Relaxed point defects in Sr2Ga2Se5 (Pbca)

Each is one defect in a periodic cell, named by the atoms that it adds and removes. Nearby atoms may have rearranged, and its site needn't be the most stable one. Unless it was free, the lattice is the bulk crystal's, which may come from another functional.

One Se vacancy (Ga16Se39Sr16, charge +2), relaxed in r2SCAN+rVV10:
71
Lattice="-11.6229 0 0 0 0 -12.5294 0 -13.0296 0" pbc="T T T"
Ga -7.498 -0.522 -12.514
Se -3.093 -10.32 -12.319
Se -2.761 -3.824 -12.349
Sr -5.819 -4.065 -12.153
Ga -3.206 -12.67 -12.125
Sr -0.046 -10.409 -12.15
Ga -2.645 -6.184 -12.063
Se -5.176 -0.816 -11.166
Se -0.802 -7.402 -11.101
Se -1.042 -0.332 -11.093
Se -4.729 -6.867 -10.964
Se -8.807 -12.511 -10.779
Se -8.605 -5.985 -10.775
Ga -10.895 -5.888 -9.999
Ga -6.582 -12.297 -9.831
Se -5.882 -10.089 -9.736
Se -11.526 -3.629 -9.735
Sr -8.739 -8.942 -9.47
Sr -2.864 -2.554 -9.355
Sr -8.673 -2.515 -9.369
Sr -2.912 -8.999 -9.31
Se -0.046 -10.205 -9.023
Se -5.731 -3.624 -9.019
Ga -0.744 -12.433 -8.792
Ga -5.084 -5.87 -8.748
Se -3.074 -12.536 -8.185
Se -2.778 -5.976 -8.01
Se -10.54 -6.862 -7.78
Se -6.63 -7.367 -7.66
Se -6.879 -0.351 -7.7
Se -10.829 -0.88 -7.474
Ga -8.447 -6.146 -6.687
Ga -8.913 -12.592 -6.645
Sr -5.84 -10.364 -6.586
Sr -0.028 -4.105 -6.598
Se -8.883 -10.248 -6.477
Se -8.578 -3.788 -6.392
Se -3.082 -9.241 -6.095
Se -2.713 -2.679 -6.121
Sr -0.054 -9.084 -5.943
Sr -5.754 -2.65 -5.917
Ga -2.774 -0.314 -5.926
Ga -3.187 -6.89 -5.807
Se -0.998 -12.078 -4.903
Se -4.832 -12.69 -4.807
Se -4.988 -5.622 -4.842
Se -1.083 -6.264 -4.701
Ga -11.097 -0.837 -4.686
Se -8.839 -7.038 -4.472
Se -8.787 -0.369 -4.351
Ga -6.528 -7.117 -3.752
Se -5.87 -9.359 -3.515
Se -11.552 -2.821 -3.531
Sr -8.746 -10.317 -3.28
Sr -8.684 -4 -3.176
Sr -2.875 -4.049 -3.071
Sr -3.008 -10.543 -3.034
Se -0.102 -9.495 -2.736
Se -5.73 -2.863 -2.739
Ga -5.049 -0.623 -2.591
Ga -0.74 -7.221 -2.474
Se -2.772 -0.531 -1.78
Se -3.035 -7.077 -1.745
Se -6.612 -12.073 -1.578
Se -6.901 -6.188 -1.524
Se -10.827 -5.646 -1.438
Ga -9 -6.877 -0.455
Sr -5.827 -9.046 -0.338
Sr -11.588 -2.723 -0.254
Se -8.898 -9.243 -0.196
Se -8.503 -2.645 -0.151

One Se vacancy (Ga16Se39Sr16, charge -2), loosely relaxed in r2SCAN+rVV10:
71
Lattice="-11.6229 0 0 0 0 -12.5294 0 -13.0296 0" pbc="T T T"
Se -8.516 -2.409 -12.503
Se -3.006 -10.387 -12.388
Se -2.671 -3.822 -12.38
Sr -11.585 -10.536 -12.259
Ga -8.657 -12.837 -12.214
Ga -3.026 -12.773 -12.153
Sr -5.795 -3.804 -12.22
Ga -2.608 -6.169 -12.111
Se -4.761 -0.971 -11.163
Se -0.814 -7.433 -11.12
Se -4.724 -6.857 -11.048
Se -0.917 -0.343 -11.019
Se -8.599 -6.003 -10.737
Ga -6.779 -12.601 -10.361
Ga -10.908 -5.917 -10.012
Se -5.967 -10.272 -9.827
Se -11.515 -3.667 -9.753
Sr -2.994 -9.093 -9.398
Sr -8.707 -8.959 -9.425
Sr -8.605 -2.525 -9.429
Sr -2.816 -2.484 -9.389
Se -0.048 -10.152 -9.054
Se -5.685 -3.652 -9.022
Ga -0.713 -12.392 -8.79
Ga -5.077 -5.91 -8.818
Se -3.05 -12.488 -8.139
Se -2.787 -6.036 -8.051
Se -10.535 -6.846 -7.762
Se -10.763 -0.879 -7.766
Se -6.919 -0.358 -7.787
Se -6.604 -7.408 -7.666
Ga -8.948 -12.735 -6.665
Sr -5.862 -10.553 -6.704
Ga -8.419 -6.157 -6.686
Sr -11.599 -3.924 -6.595
Se -8.896 -10.361 -6.365
Se -8.536 -3.805 -6.426
Se -3.108 -9.238 -6.11
Se -2.76 -2.674 -6.135
Sr -0.025 -9.097 -5.941
Sr -5.816 -2.504 -5.922
Ga -2.729 -0.305 -5.889
Ga -3.211 -6.882 -5.83
Se -0.864 -12.123 -5.025
Se -1.091 -6.191 -4.775
Se -4.998 -5.607 -4.847
Se -4.791 -12.679 -4.733
Se -8.832 -6.984 -4.47
Se -8.691 -0.608 -4.453
Ga -11.062 -0.604 -3.755
Ga -6.534 -7.131 -3.736
Se -11.586 -2.916 -3.558
Se -5.915 -9.379 -3.511
Sr -8.737 -10.736 -3.09
Sr -2.934 -10.585 -3.104
Sr -2.877 -3.995 -3.075
Sr -8.68 -3.896 -3.111
Se -0.061 -9.378 -2.79
Se -5.733 -2.835 -2.758
Ga -0.697 -7.13 -2.539
Ga -5.123 -0.565 -2.397
Se -2.741 -0.555 -1.891
Se -3.002 -7.047 -1.798
Se -10.72 -12.727 -1.609
Se -6.874 -6.145 -1.508
Se -10.792 -5.616 -1.403
Se -6.63 -12.12 -1.266
Ga -8.966 -6.868 -0.442
Sr -11.494 -2.529 -0.369
Sr -5.802 -9.189 -0.324
Se -8.872 -9.228 -0.143

One Se vacancy (Ga16Se39Sr16, charge +1, atomic moments summing to 0.6 μB), loosely relaxed in r2SCAN+rVV10:
71
Lattice="-11.6229 0 0 0 0 -12.5294 0 -13.0296 0" pbc="T T T"
Ga -7.489 -0.524 -12.517
Se -3.11 -10.311 -12.357
Se -2.773 -3.804 -12.305
Ga -3.224 -12.664 -12.163
Sr -0.064 -10.388 -12.18
Ga -2.653 -6.164 -12.051
Sr -5.816 -4.072 -12.137
Se -5.171 -0.811 -11.172
Se -1.055 -0.313 -11.174
Se -0.819 -7.386 -11.094
Se -4.742 -6.866 -10.961
Se -8.8 -12.508 -10.797
Se -8.613 -6.011 -10.757
Ga -10.9 -5.901 -9.962
Ga -6.584 -12.298 -9.831
Se -5.889 -10.085 -9.744
Se -11.524 -3.646 -9.68
Sr -8.744 -8.939 -9.456
Sr -8.67 -2.495 -9.367
Sr -2.93 -8.996 -9.321
Sr -2.845 -2.521 -9.319
Se -0.055 -10.13 -9.074
Se -5.723 -3.611 -9.003
Ga -0.705 -12.382 -8.909
Ga -5.086 -5.863 -8.74
Se -3.024 -12.502 -8.199
Se -2.786 -5.967 -8.002
Se -6.635 -7.354 -7.652
Se -10.554 -6.848 -7.74
Se -10.804 -0.815 -7.712
Se -6.896 -0.329 -7.704
Ga -8.454 -6.133 -6.67
Ga -8.977 -12.604 -6.648
Sr -5.868 -10.374 -6.594
Se -8.9 -10.246 -6.492
Sr -0.002 -3.998 -6.499
Se -8.561 -3.776 -6.373
Se -3.112 -9.233 -6.116
Se -2.706 -2.641 -6.091
Sr -0.084 -9.137 -5.952
Sr -5.758 -2.601 -5.897
Ga -2.687 -0.259 -5.926
Ga -3.195 -6.884 -5.803
Se -0.906 -12.118 -4.856
Se -4.805 -12.675 -4.846
Se -4.985 -5.609 -4.831
Ga -11.114 -1.107 -4.793
Se -1.078 -6.273 -4.72
Se -8.839 -7.033 -4.46
Se -8.784 -0.4 -4.383
Ga -6.529 -7.112 -3.749
Se -5.88 -9.361 -3.523
Sr -8.763 -10.388 -3.31
Se -11.577 -2.918 -3.237
Sr -2.99 -10.574 -3.094
Sr -8.707 -3.996 -3.143
Sr -2.858 -4.023 -3.048
Se -0.105 -9.477 -2.738
Se -5.741 -2.864 -2.737
Ga -5.074 -0.614 -2.638
Ga -0.737 -7.2 -2.484
Se -2.813 -0.528 -1.812
Se -3.031 -7.042 -1.737
Se -6.619 -12.076 -1.59
Se -6.897 -6.203 -1.509
Se -10.799 -5.692 -1.404
Sr -5.829 -9.045 -0.356
Ga -8.998 -6.933 -0.436
Se -8.881 -9.298 -0.185
Sr -11.559 -2.773 -0.181
Se -8.477 -2.658 -0.12

One Se vacancy (Ga16Se39Sr16, charge -1, atomic moments summing to 0.6 μB), loosely relaxed in r2SCAN+rVV10:
71
Lattice="-11.6229 0 0 0 0 -12.5294 0 -13.0296 0" pbc="T T T"
Se -8.48 -2.535 -12.513
Se -3.077 -10.355 -12.385
Se -2.674 -3.804 -12.367
Ga -8.354 -0.058 -12.382
Sr -0.052 -10.469 -12.277
Sr -5.752 -3.863 -12.212
Ga -3.131 -12.731 -12.142
Ga -2.63 -6.153 -12.095
Se -0.833 -7.424 -11.122
Se -4.872 -0.938 -11.128
Se -4.739 -6.855 -11.025
Se -1.006 -0.324 -11.039
Se -8.62 -5.987 -10.724
Ga -6.802 -12.524 -10.357
Ga -10.936 -5.914 -10.004
Se -6.022 -10.262 -9.864
Se -11.548 -3.665 -9.744
Sr -2.991 -9.068 -9.387
Sr -8.743 -8.918 -9.421
Sr -8.636 -2.644 -9.406
Sr -2.842 -2.461 -9.367
Se -0.054 -10.153 -9.079
Se -5.692 -3.656 -9.016
Ga -0.726 -12.389 -8.814
Ga -5.076 -5.909 -8.787
Se -3.036 -12.477 -8.094
Se -2.783 -6.027 -8.041
Se -6.989 -0.355 -7.913
Se -10.557 -6.834 -7.753
Se -10.788 -0.881 -7.784
Se -6.609 -7.417 -7.66
Ga -8.994 -12.711 -6.704
Sr -5.868 -10.547 -6.713
Ga -8.433 -6.178 -6.676
Sr -11.603 -3.913 -6.567
Se -8.905 -10.342 -6.409
Se -8.537 -3.821 -6.409
Se -3.117 -9.236 -6.118
Se -2.75 -2.685 -6.117
Sr -5.819 -2.489 -5.952
Sr -0.044 -9.108 -5.946
Ga -2.654 -0.321 -5.866
Ga -3.204 -6.879 -5.821
Se -0.823 -12.133 -4.925
Se -4.764 -12.697 -4.784
Se -1.084 -6.191 -4.753
Se -4.997 -5.604 -4.848
Se -8.838 -7.018 -4.462
Se -8.627 -0.565 -4.493
Ga -6.53 -7.128 -3.744
Ga -10.945 -0.573 -3.653
Se -5.904 -9.377 -3.534
Se -11.543 -2.869 -3.493
Sr -8.73 -10.65 -3.145
Sr -2.958 -10.575 -3.113
Sr -8.67 -3.959 -3.13
Sr -2.862 -3.993 -3.075
Se -0.083 -9.387 -2.786
Se -5.725 -2.853 -2.77
Ga -0.712 -7.133 -2.517
Ga -5.088 -0.594 -2.497
Se -2.744 -0.541 -1.853
Se -3.018 -7.028 -1.782
Se -6.883 -6.17 -1.497
Se -10.461 -12.699 -1.445
Se -6.577 -12.121 -1.376
Se -10.79 -5.629 -1.394
Sr -5.833 -9.132 -0.354
Ga -8.977 -6.88 -0.42
Sr -11.503 -2.528 -0.334
Se -8.893 -9.245 -0.132

One Sr vacancy (Ga16Se40Sr15, charge -2), relaxed in r2SCAN+rVV10:
71
Lattice="-11.6229 0 0 0 0 -12.5294 0 -13.0296 0" pbc="T T T"
Se -3.043 -10.295 -12.374
Se -2.736 -3.809 -12.355
Sr -5.8 -3.942 -12.187
Ga -3.1 -12.613 -12.057
Ga -2.583 -6.166 -12.077
Se -0.777 -7.409 -11.143
Se -4.962 -0.879 -11.129
Se -4.732 -6.836 -11.044
Se -1.098 -0.402 -10.945
Se -8.612 -6.007 -10.785
Se -8.802 -12.506 -10.729
Ga -6.505 -12.427 -10.023
Ga -10.922 -5.882 -10.04
Se -11.528 -3.623 -9.766
Se -5.906 -10.163 -9.749
Sr -8.871 -9.111 -9.601
Sr -8.684 -2.445 -9.457
Sr -2.886 -9.047 -9.443
Sr -2.873 -2.476 -9.336
Se -5.742 -3.647 -9.023
Se -0.104 -10.143 -8.927
Ga -0.724 -12.372 -8.797
Ga -5.106 -5.909 -8.807
Se -2.805 -5.992 -8.068
Se -3.037 -12.514 -7.998
Se -10.546 -6.826 -7.795
Se -6.88 -0.333 -7.761
Se -6.657 -7.426 -7.742
Se -10.806 -0.874 -7.669
Ga -8.995 -12.674 -6.676
Ga -8.435 -6.165 -6.737
Sr -5.817 -10.472 -6.607
Sr -11.584 -3.926 -6.606
Se -8.862 -10.322 -6.42
Se -8.528 -3.804 -6.439
Se -3.085 -9.216 -6.097
Se -2.733 -2.711 -6.076
Sr -0.026 -9.078 -5.972
Sr -5.785 -2.543 -5.908
Ga -3.174 -6.867 -5.846
Ga -2.615 -0.349 -5.789
Se -4.999 -5.628 -4.874
Se -0.79 -12.167 -4.821
Se -1.089 -6.139 -4.769
Se -4.721 -12.688 -4.711
Se -8.803 -7.033 -4.515
Se -8.596 -0.538 -4.463
Ga -6.51 -7.15 -3.745
Ga -10.883 -0.609 -3.622
Se -5.873 -9.398 -3.499
Se -11.537 -2.875 -3.497
Sr -8.681 -4.042 -3.182
Sr -8.781 -10.529 -3.148
Sr -2.862 -4.046 -3.065
Sr -2.841 -10.544 -2.983
Se -0.036 -9.362 -2.898
Se -5.726 -2.881 -2.754
Ga -0.668 -7.156 -2.544
Ga -5.088 -0.626 -2.481
Se -2.973 -7.029 -1.784
Se -2.791 -0.549 -1.741
Se -6.875 -6.173 -1.53
Se -10.634 -12.616 -1.443
Se -6.646 -12.156 -1.405
Se -10.779 -5.629 -1.428
Ga -8.986 -6.937 -0.465
Ga -8.527 -0.309 -0.452
Sr -5.85 -9.123 -0.325
Sr -11.614 -2.514 -0.338
Se -8.932 -9.265 -0.231
Se -8.557 -2.684 -0.178

One Sr vacancy (Ga16Se40Sr15, charge -1, atomic moments summing to 0.7 μB), relaxed in r2SCAN+rVV10:
71
Lattice="-11.6229 0 0 0 0 -12.5294 0 -13.0296 0" pbc="T T T"
Se -3.027 -10.289 -12.368
Se -2.736 -3.811 -12.35
Sr -5.803 -3.944 -12.19
Ga -3.101 -12.606 -12.061
Ga -2.593 -6.169 -12.072
Se -0.753 -7.408 -11.166
Se -4.974 -0.861 -11.141
Se -4.73 -6.841 -11.035
Se -1.102 -0.396 -10.94
Se -8.602 -5.988 -10.792
Se -8.811 -12.486 -10.731
Ga -6.516 -12.414 -10.021
Ga -10.912 -5.868 -10.046
Se -5.908 -10.154 -9.752
Se -11.525 -3.615 -9.768
Sr -8.868 -9.104 -9.607
Sr -8.681 -2.438 -9.454
Sr -2.903 -9.038 -9.433
Sr -2.869 -2.48 -9.333
Se -5.737 -3.626 -9.027
Se -0.103 -10.124 -8.923
Ga -0.734 -12.355 -8.796
Ga -5.096 -5.884 -8.804
Se -2.795 -5.991 -8.064
Se -3.041 -12.514 -7.995
Se -6.654 -7.402 -7.75
Se -10.539 -6.826 -7.804
Se -6.881 -0.327 -7.763
Se -10.815 -0.855 -7.666
Ga -8.992 -12.661 -6.683
Ga -8.434 -6.147 -6.74
Sr -5.818 -10.476 -6.608
Sr -11.585 -3.931 -6.608
Se -8.871 -10.31 -6.437
Se -8.533 -3.79 -6.441
Se -3.081 -9.226 -6.091
Se -2.732 -2.725 -6.07
Sr -0.023 -9.062 -5.96
Sr -5.786 -2.544 -5.907
Ga -3.172 -6.879 -5.843
Ga -2.62 -0.367 -5.785
Se -5.001 -5.65 -4.871
Se -0.785 -12.18 -4.829
Se -1.087 -6.141 -4.768
Se -4.715 -12.696 -4.702
Se -8.811 -7.033 -4.521
Se -8.59 -0.534 -4.468
Ga -6.52 -7.17 -3.751
Ga -10.872 -0.621 -3.625
Se -5.88 -9.417 -3.502
Se -11.533 -2.886 -3.493
Sr -8.778 -10.537 -3.156
Sr -8.677 -4.046 -3.183
Sr -2.861 -4.054 -3.064
Sr -2.851 -10.542 -2.985
Se -0.033 -9.376 -2.886
Se -5.726 -2.896 -2.753
Ga -0.672 -7.17 -2.548
Ga -5.084 -0.647 -2.479
Se -2.974 -7.054 -1.775
Se -2.786 -0.561 -1.74
Se -10.629 -12.607 -1.451
Se -6.878 -6.179 -1.537
Se -6.629 -12.173 -1.386
Se -10.797 -5.646 -1.405
Ga -8.975 -6.943 -0.464
Ga -8.532 -0.312 -0.449
Sr -5.851 -9.129 -0.323
Sr -11.619 -2.511 -0.336
Se -8.945 -9.273 -0.242
Se -8.566 -2.684 -0.178

One Ga vacancy (Ga15Se40Sr16, charge -3), relaxed in r2SCAN+rVV10:
71
Lattice="-11.6229 0 0 0 0 -12.5294 0 -13.0296 0" pbc="T T T"
Se -3.159 -10.332 -12.437
Se -2.79 -3.894 -12.382
Sr -0.086 -10.32 -12.187
Ga -3.235 -12.673 -12.118
Ga -2.519 -6.281 -12.057
Sr -5.857 -4.083 -12.105
Se -0.783 -7.476 -11.1
Se -5.02 -0.903 -11.119
Se -1.095 -0.24 -11.091
Se -4.689 -6.885 -10.993
Se -8.857 -12.584 -10.773
Se -8.276 -5.795 -10.767
Ga -6.578 -12.42 -10.023
Se -5.943 -10.158 -9.797
Se -0.007 -3.576 -9.752
Sr -8.788 -8.66 -9.516
Sr -8.793 -2.716 -9.5
Sr -2.868 -8.955 -9.42
Sr -2.794 -2.502 -9.398
Se -0.035 -10.177 -9.006
Se -5.69 -3.636 -8.975
Ga -0.674 -12.429 -8.815
Ga -5.089 -5.908 -8.774
Se -2.983 -12.534 -8.047
Se -2.774 -6.004 -8.024
Se -10.519 -6.8 -7.841
Se -6.896 -0.331 -7.782
Se -10.758 -0.896 -7.7
Se -6.594 -7.396 -7.603
Sr -11.605 -4.048 -6.793
Ga -9.005 -12.644 -6.707
Sr -5.816 -10.45 -6.664
Ga -8.556 -6.243 -6.675
Se -8.854 -10.291 -6.417
Se -8.542 -3.859 -6.367
Se -3.035 -9.227 -6.105
Se -2.724 -2.725 -6.064
Sr -11.57 -8.95 -5.993
Sr -5.797 -2.581 -5.949
Ga -3.152 -6.869 -5.815
Ga -2.611 -0.373 -5.824
Se -0.799 -12.152 -4.864
Se -4.737 -12.692 -4.776
Se -4.968 -5.626 -4.844
Se -1.06 -6.145 -4.734
Se -8.617 -0.504 -4.479
Se -8.801 -7.103 -4.419
Ga -6.489 -7.147 -3.74
Ga -10.913 -0.632 -3.703
Se -5.861 -9.408 -3.515
Se -11.553 -2.869 -3.447
Sr -8.756 -10.501 -3.192
Sr -8.718 -4.075 -3.187
Sr -2.931 -10.542 -3.109
Sr -2.873 -4.026 -3.037
Se -0.082 -9.386 -2.806
Se -5.757 -2.88 -2.792
Ga -0.716 -7.14 -2.499
Ga -5.138 -0.627 -2.547
Se -3.025 -7.057 -1.808
Se -2.842 -0.549 -1.799
Se -10.573 -12.645 -1.504
Se -6.853 -6.193 -1.546
Se -6.648 -12.132 -1.422
Se -10.8 -5.636 -1.391
Ga -8.476 -0.358 -0.471
Sr -5.872 -9.02 -0.33
Ga -8.963 -6.746 -0.263
Se -8.535 -2.71 -0.257
Se -8.909 -9.147 -0.155
Sr -11.609 -2.711 -0.137

One Ga vacancy (Ga15Se40Sr16, charge -2, atomic moments summing to 0.6 μB), relaxed in r2SCAN+rVV10:
71
Lattice="-11.6229 0 0 0 0 -12.5294 0 -13.0296 0" pbc="T T T"
Se -3.134 -10.358 -12.421
Se -2.737 -3.891 -12.315
Sr -0.067 -10.306 -12.193
Ga -3.224 -12.701 -12.125
Sr -5.837 -4.085 -12.121
Ga -2.538 -6.291 -12.047
Se -0.777 -7.429 -11.069
Se -5.028 -0.91 -11.13
Se -1.097 -0.299 -11.061
Se -4.711 -6.885 -10.995
Se -8.852 -12.586 -10.776
Se -8.318 -5.747 -10.763
Ga -6.569 -12.403 -10.04
Se -5.945 -10.147 -9.799
Se -11.539 -3.51 -9.666
Sr -8.793 -8.647 -9.518
Sr -8.627 -2.691 -9.492
Sr -2.879 -8.951 -9.419
Sr -2.863 -2.489 -9.355
Se -0.055 -10.178 -9.017
Se -5.676 -3.645 -8.965
Ga -0.729 -12.41 -8.814
Ga -5.089 -5.92 -8.774
Se -3.029 -12.525 -8.045
Se -2.774 -5.99 -8.028
Se -10.539 -6.744 -7.853
Se -6.897 -0.363 -7.802
Se -10.835 -0.954 -7.731
Se -6.602 -7.398 -7.604
Ga -8.996 -12.701 -6.747
Sr -5.829 -10.448 -6.663
Ga -8.553 -6.227 -6.691
Sr -11.577 -4.038 -6.619
Se -8.891 -10.342 -6.475
Se -8.525 -3.847 -6.364
Se -3.041 -9.222 -6.118
Se -2.721 -2.724 -6.067
Sr -11.573 -8.927 -5.997
Sr -5.787 -2.589 -5.922
Ga -3.161 -6.867 -5.817
Ga -2.628 -0.37 -5.825
Se -0.796 -12.151 -4.898
Se -4.748 -12.697 -4.778
Se -4.976 -5.63 -4.843
Se -1.078 -6.161 -4.705
Se -8.628 -0.521 -4.511
Se -8.813 -7.116 -4.445
Ga -6.501 -7.158 -3.75
Ga -10.922 -0.625 -3.725
Se -5.867 -9.416 -3.529
Se -11.548 -2.872 -3.464
Sr -8.759 -10.501 -3.216
Sr -8.699 -4.091 -3.18
Sr -2.928 -10.547 -3.119
Sr -2.88 -4.039 -3.018
Se -0.082 -9.388 -2.801
Se -5.75 -2.886 -2.772
Ga -0.716 -7.146 -2.469
Ga -5.131 -0.633 -2.545
Se -3.033 -7.06 -1.791
Se -2.826 -0.562 -1.808
Se -6.852 -6.2 -1.552
Se -10.577 -12.653 -1.518
Se -6.652 -12.136 -1.437
Se -10.804 -5.624 -1.383
Ga -8.474 -0.36 -0.477
Sr -5.854 -9.043 -0.346
Ga -8.954 -6.731 -0.269
Sr -11.594 -2.649 -0.26
Se -8.534 -2.71 -0.246
Se -8.895 -9.128 -0.147

One interstitial Se atom (Ga16Se41Sr16, charge -2), relaxed in r2SCAN+rVV10:
73
Lattice="-11.6229 0 0 0 0 -12.5294 0 -13.0296 0" pbc="T T T"
Se -2.626 -3.8 -12.452
Se -3.097 -10.342 -12.333
Ga -2.308 -6.177 -12.323
Sr -0.051 -10.448 -12.192
Ga -3.137 -12.704 -12.078
Sr -5.79 -4.225 -12.095
Se -9.422 -4.981 -11.397
Se -4.266 -6.839 -11.253
Se -4.96 -0.963 -11.158
Se -0.665 -7.474 -11.144
Se -1.021 -0.395 -11.042
Se -8.736 -12.458 -10.724
Se -7.207 -6.995 -10.476
Ga -6.418 -12.487 -9.963
Ga -11.058 -5.829 -9.946
Se -5.771 -10.262 -9.652
Se -0.132 -3.607 -9.456
Sr -8.704 -2.505 -9.47
Sr -2.919 -8.952 -9.391
Sr -8.673 -9.257 -9.338
Sr -2.991 -2.628 -9.331
Se -0.1 -10.234 -9.022
Ga -5.509 -6.147 -8.984
Se -5.837 -3.735 -9.013
Ga -0.726 -12.492 -8.809
Se -3.103 -6.061 -8.165
Se -3.009 -12.622 -8.036
Se -10.422 -6.969 -7.921
Se -10.774 -0.909 -7.651
Se -6.879 -0.421 -7.744
Se -6.541 -7.557 -7.176
Ga -8.969 -12.731 -6.656
Ga -8.456 -6.271 -6.673
Sr -5.822 -10.521 -6.535
Sr -11.529 -3.84 -6.454
Se -8.516 -3.895 -6.416
Se -8.889 -10.391 -6.349
Se -3.096 -9.24 -6.093
Se -2.724 -2.776 -6.056
Sr -0.041 -9.127 -6.009
Ga -3.288 -6.861 -5.941
Sr -5.761 -2.664 -5.92
Ga -2.633 -0.42 -5.802
Se -1.085 -6.222 -5.024
Se -0.834 -12.174 -4.856
Se -4.732 -12.737 -4.745
Se -4.953 -5.586 -4.736
Se -8.925 -7.065 -4.446
Se -8.584 -0.556 -4.434
Ga -6.574 -7.142 -3.836
Ga -10.897 -0.584 -3.688
Se -5.898 -9.349 -3.448
Se -11.514 -2.831 -3.411
Sr -8.637 -3.985 -3.189
Sr -8.733 -10.467 -3.141
Sr -2.984 -10.504 -3.052
Sr -2.794 -4.05 -3.048
Se -0.075 -9.466 -2.879
Ga -0.708 -7.208 -2.842
Se -5.656 -2.872 -2.751
Ga -5.069 -0.616 -2.481
Se -2.914 -7.095 -1.955
Se -2.766 -0.485 -1.784
Se -10.915 -5.708 -1.692
Se -6.965 -6.147 -1.588
Se -10.513 -12.624 -1.487
Se -6.512 -11.997 -1.419
Ga -9.069 -6.775 -0.489
Ga -8.342 -0.161 -0.473
Se -8.325 -2.474 -0.307
Se -8.988 -9.132 -0.152
Sr -11.381 -2.827 -0.169
Sr -5.918 -8.893 -0.116

One interstitial Se atom (Ga16Se41Sr16, charge -1, atomic moments summing to 0.6 μB), relaxed in r2SCAN+rVV10:
73
Lattice="-11.6229 0 0 0 0 -12.5294 0 -13.0296 0" pbc="T T T"
Se -2.646 -3.818 -12.419
Se -3.108 -10.332 -12.344
Ga -2.355 -6.179 -12.256
Sr -0.061 -10.487 -12.193
Ga -3.164 -12.687 -12.076
Sr -5.765 -4.168 -12.131
Se -9.207 -5.254 -11.266
Se -0.682 -7.483 -11.156
Se -4.329 -6.885 -11.162
Se -4.98 -0.941 -11.146
Se -1.052 -0.373 -11.018
Se -8.771 -12.463 -10.745
Se -7.24 -6.91 -10.483
Ga -6.456 -12.452 -9.99
Ga -11.082 -5.858 -9.94
Se -5.802 -10.219 -9.69
Se -0.067 -3.603 -9.586
Sr -8.694 -2.474 -9.473
Sr -8.707 -9.255 -9.349
Sr -2.905 -8.971 -9.348
Sr -2.959 -2.574 -9.322
Se -0.089 -10.218 -9.016
Ga -5.383 -6.062 -8.96
Se -5.803 -3.7 -9.028
Ga -0.728 -12.467 -8.782
Se -2.979 -6.003 -8.124
Se -3.019 -12.58 -8.025
Se -10.418 -6.95 -7.895
Se -6.876 -0.394 -7.762
Se -10.785 -0.91 -7.653
Se -6.488 -7.531 -7.272
Ga -8.968 -12.726 -6.667
Ga -8.404 -6.244 -6.698
Sr -5.808 -10.518 -6.547
Sr -11.555 -3.902 -6.531
Se -8.882 -10.381 -6.365
Se -8.518 -3.876 -6.442
Se -3.085 -9.228 -6.089
Se -2.722 -2.752 -6.067
Sr -0.031 -9.107 -5.978
Ga -3.25 -6.853 -5.921
Sr -5.765 -2.639 -5.916
Ga -2.633 -0.398 -5.797
Se -0.825 -12.159 -4.855
Se -1.078 -6.219 -4.937
Se -4.951 -5.589 -4.76
Se -4.737 -12.739 -4.732
Se -8.878 -7.065 -4.48
Se -8.582 -0.567 -4.45
Ga -6.542 -7.144 -3.81
Ga -10.899 -0.604 -3.728
Se -5.895 -9.367 -3.456
Se -11.525 -2.851 -3.467
Sr -8.735 -10.522 -3.159
Sr -8.654 -3.999 -3.206
Sr -2.975 -10.528 -3.055
Sr -2.818 -4.04 -3.058
Se -0.079 -9.444 -2.833
Ga -0.733 -7.195 -2.748
Se -5.687 -2.886 -2.731
Ga -5.076 -0.633 -2.479
Se -2.961 -7.071 -1.892
Se -2.77 -0.512 -1.767
Se -6.968 -6.171 -1.576
Se -10.909 -5.661 -1.636
Se -10.54 -12.673 -1.501
Se -6.546 -12.048 -1.413
Ga -9.109 -6.866 -0.591
Ga -8.374 -0.231 -0.475
Sr -11.466 -2.67 -0.259
Se -8.982 -9.191 -0.176
Sr -5.917 -8.922 -0.183
Se -8.406 -2.557 -0.24
